Relaxed structures from a DFT study of the aqueous equilibrium [Co(H2O)6]²⁺ + H2P2O7²⁻ ⇌ [Co(H2P2O7)(H2O)4] + 2 H2O; ligand, in any protonation state: pyrophosphate

They can include metastable forms and fragments. Learned potentials proposed many of the starting structures.

A dissolved species (1 Co, 12 H, 12 O and 2 P atoms, quartet), relaxed in B3LYP-D4 in a continuum of water:
27
pbc="F F F"
Co -0.872 -0.235 0.806
O 0.236 -0.901 -0.811
P 0.252 -0.246 -2.173
O -1.02 0.331 -2.684
O 0.793 -1.279 -3.261
O 1.387 0.902 -2.138
P 2.652 1.09 -1.117
O 3.203 -0.407 -0.929
O 2.109 1.593 0.194
O 3.68 1.874 -1.839
O -2.045 0.362 2.475
O 0.974 -0.246 1.89
O -0.536 1.826 0.34
O -2.603 -0.168 -0.464
O -1.19 -2.239 1.464
H 1.632 -1.714 -3.027
H 2.603 -0.974 -0.411
H -2.266 -0.339 3.109
H -2.889 0.796 2.265
H 1.548 0.406 1.417
H 0.925 0.056 2.81
H -0.855 2.442 1.017
H 0.449 1.945 0.289
H -2.251 0.092 -1.35
H -3.259 0.505 -0.226
H -2.079 -2.589 1.289
H -0.579 -2.881 1.066

A dissolved species (1 Co, 10 H, 11 O and 2 P atoms, quartet), relaxed in B3LYP-D4 in a continuum of water:
24
pbc="F F F"
Co -0.849 -0.376 0.293
O -0.333 -0.073 -1.711
P 0.693 0.907 -2.216
O 1.015 0.964 -3.659
O 0.21 2.332 -1.642
O 2.082 0.637 -1.413
P 2.252 -0.047 0.051
O 1.042 0.337 0.869
O 3.56 0.667 0.603
O 2.542 -1.499 -0.108
O -1.616 1.626 0.391
O -1.426 -0.617 2.338
O -0.069 -2.375 0.116
O -2.76 -1.124 -0.238
H 0.756 3.092 -1.905
H 3.464 1.62 0.781
H -1.041 2.188 -0.167
H -1.606 2.027 1.274
H -0.732 -0.362 2.968
H -1.68 -1.52 2.589
H -0.241 -2.942 0.884
H 0.914 -2.297 0.049
H -3.42 -1.148 0.474
H -2.757 -2.016 -0.621

A dissolved species (1 Co, 12 H, 12 O and 2 P atoms, quartet), relaxed in B3LYP-D4 in a continuum of water:
27
pbc="F F F"
Co 0.156 -0.649 -1.169
O -0.861 0.934 -0.319
P -0.232 2.013 0.532
O 1.075 2.551 0.05
O -1.3 3.171 0.802
O -0.054 1.469 2.028
P -0.845 0.273 2.823
O -0.321 0.541 4.31
O -0.304 -1.036 2.314
O -2.306 0.526 2.794
O 1.572 -0.938 0.413
O -1.109 -2.012 -0.102
O 1.527 0.792 -1.998
O -1.304 -0.579 -2.745
O 1.098 -2.182 -2.284
H 1.533 1.532 -1.339
H -2.05 -1.885 -0.299
H 0.604 -3.013 -2.368
H 2.197 -0.204 0.52
H -1.63 0.32 -2.917
H -0.992 -0.906 -3.605
H 0.6 0.271 4.467
H 1.04 -0.97 1.251
H -1.522 3.695 0.013
H -0.997 -1.756 0.849
H 1.984 -2.434 -1.974
H 2.443 0.477 -2.046

A dissolved species (1 Co, 10 H, 11 O and 2 P atoms, quartet), relaxed in B3LYP-D4 in a continuum of water:
24
pbc="F F F"
Co -0.827 -0.504 0.238
O -0.26 -0.018 -1.721
P 0.785 0.987 -2.127
O 1.139 1.156 -3.555
O 0.291 2.366 -1.458
O 2.154 0.649 -1.319
P 2.289 -0.139 0.096
O 1.057 0.179 0.907
O 3.582 0.534 0.73
O 2.588 -1.576 -0.16
O -1.638 1.484 0.38
O -1.412 -0.986 2.23
O -0.01 -2.468 0.034
O -2.719 -1.205 -0.418
H 0.825 3.151 -1.67
H 3.485 1.474 0.963
H -1.041 2.08 -0.117
H -1.679 1.84 1.282
H -0.695 -0.905 2.88
H -2.15 -0.471 2.595
H -0.183 -3.06 0.783
H 0.973 -2.38 -0.027
H -3.254 -1.668 0.246
H -3.3 -0.522 -0.791

A dissolved species with 12 outer waters (1 Co, 34 H, 23 O and 2 P atoms, quartet), relaxed in B3LYP-D4 in a continuum of water:
60
pbc="F F F"
Co -1.044 -0.283 -0.035
O -0.826 0.09 -2.112
P 0.337 0.867 -2.68
O 0.447 0.933 -4.163
O 0.32 2.305 -2.001
O 1.712 0.199 -2.134
P 2.1 -0.192 -0.605
O 0.957 0.286 0.266
O 3.392 0.668 -0.342
O 2.41 -1.65 -0.545
O -1.626 1.763 0.089
O -1.341 -0.548 2.067
O -0.383 -2.325 -0.441
O -3.044 -0.978 -0.227
H 1.215 2.682 -1.736
H 3.246 1.637 -0.578
H -0.979 2.264 -0.443
H -1.584 2.108 1.016
H -0.524 -0.691 2.606
H -1.925 -1.327 2.221
H -0.511 -2.964 0.303
H 0.589 -2.31 -0.575
H -3.178 -1.753 0.358
H -3.183 -1.274 -1.161
O 1.952 -2.791 2.04
H 1.689 -2.012 2.581
H 2.157 -2.42 1.154
O 2.419 2.37 -5.353
H 1.706 1.83 -4.925
H 2.852 1.769 -5.977
O 0.978 -0.66 3.513
H 1.209 0.278 3.286
H 0.929 -0.702 4.48
O -2.983 -1.427 -2.925
H -2.549 -2.31 -2.94
H -2.222 -0.81 -2.848
O 1.296 1.846 2.486
H 0.375 2.134 2.659
H 1.232 1.384 1.618
O -3.314 3.557 4.265
H -4.23 3.277 4.11
H -3.183 3.436 5.219
O 4.106 3.351 -3.467
H 3.524 2.962 -4.173
H 4.892 2.784 -3.444
O -1.479 2.18 2.74
H -2.152 2.635 3.3
H -1.66 1.219 2.791
O -2.864 -2.807 1.901
H -2.076 -3.397 1.9
H -3.486 -3.179 2.544
O -0.411 -4.043 1.677
H -0.258 -4.966 1.424
H 0.486 -3.66 1.89
O 2.73 3.068 -1.225
H 2.806 3.863 -0.675
H 3.281 3.23 -2.049
O -1.429 -3.718 -2.621
H -1.033 -3.272 -1.835
H -1.869 -4.505 -2.266

A dissolved species with 12 outer waters (1 Co, 36 H, 24 O and 2 P atoms, quartet), relaxed in B3LYP-D4 in a continuum of water:
63
pbc="F F F"
Co -1.088 -1.114 0.52
O 0.239 -1.686 -0.967
P 0.762 -0.87 -2.117
O -0.209 0.088 -2.745
O 1.425 -1.819 -3.186
O 2.022 0.005 -1.61
P 3.08 -0.253 -0.398
O 3.538 -1.756 -0.568
O 2.331 -0.077 0.905
O 4.227 0.66 -0.662
O -2.508 -0.649 2.028
O 0.517 -1.783 1.857
O -0.214 0.805 0.637
O -2.42 -0.341 -1.026
O -1.899 -3.058 0.512
H 1.033 -2.759 -3.223
H 2.976 -2.461 -0.124
H -3.359 -1.09 1.885
H -2.717 0.328 2.098
H 1.262 -1.158 1.644
H 0.353 -1.706 2.809
H -0.418 1.489 1.317
H 0.758 0.669 0.704
H -1.809 -0.209 -1.786
H -2.744 0.572 -0.819
H -2.738 -3.057 -0.01
H -1.301 -3.718 0.084
O 2.077 -3.658 0.606
H 2.615 -4.222 1.183
H 1.503 -3.126 1.208
O -0.287 2.762 2.586
H -0.247 3.634 2.119
H 0.652 2.516 2.749
O -0.094 -4.795 -0.652
H -0.198 -5.733 -0.432
H 0.738 -4.505 -0.203
O 1.291 4.282 -0.889
H 0.71 3.6 -1.293
H 2.08 3.813 -0.521
O -0.138 5.139 1.241
H -1.001 5.427 0.907
H 0.375 4.865 0.433
O -2.946 1.975 2.165
H -2.067 2.278 2.475
H -2.95 2.19 1.204
O -4.064 -2.555 -1.082
H -4.91 -2.392 -0.638
H -3.637 -1.671 -1.161
O 0.396 -4.193 -3.274
H 0.212 -4.475 -2.342
H 1.017 -4.85 -3.625
O 3.536 3.2 0.287
H 3.205 2.939 1.172
H 3.834 2.347 -0.105
O 2.405 2.034 2.625
H 2.943 1.872 3.414
H 2.453 1.206 2.088
O -0.643 2.655 -2.063
H -0.825 3.105 -2.901
H -0.437 1.715 -2.314
O -2.919 2.3 -0.585
H -2.111 2.537 -1.11
H -3.662 2.733 -1.031
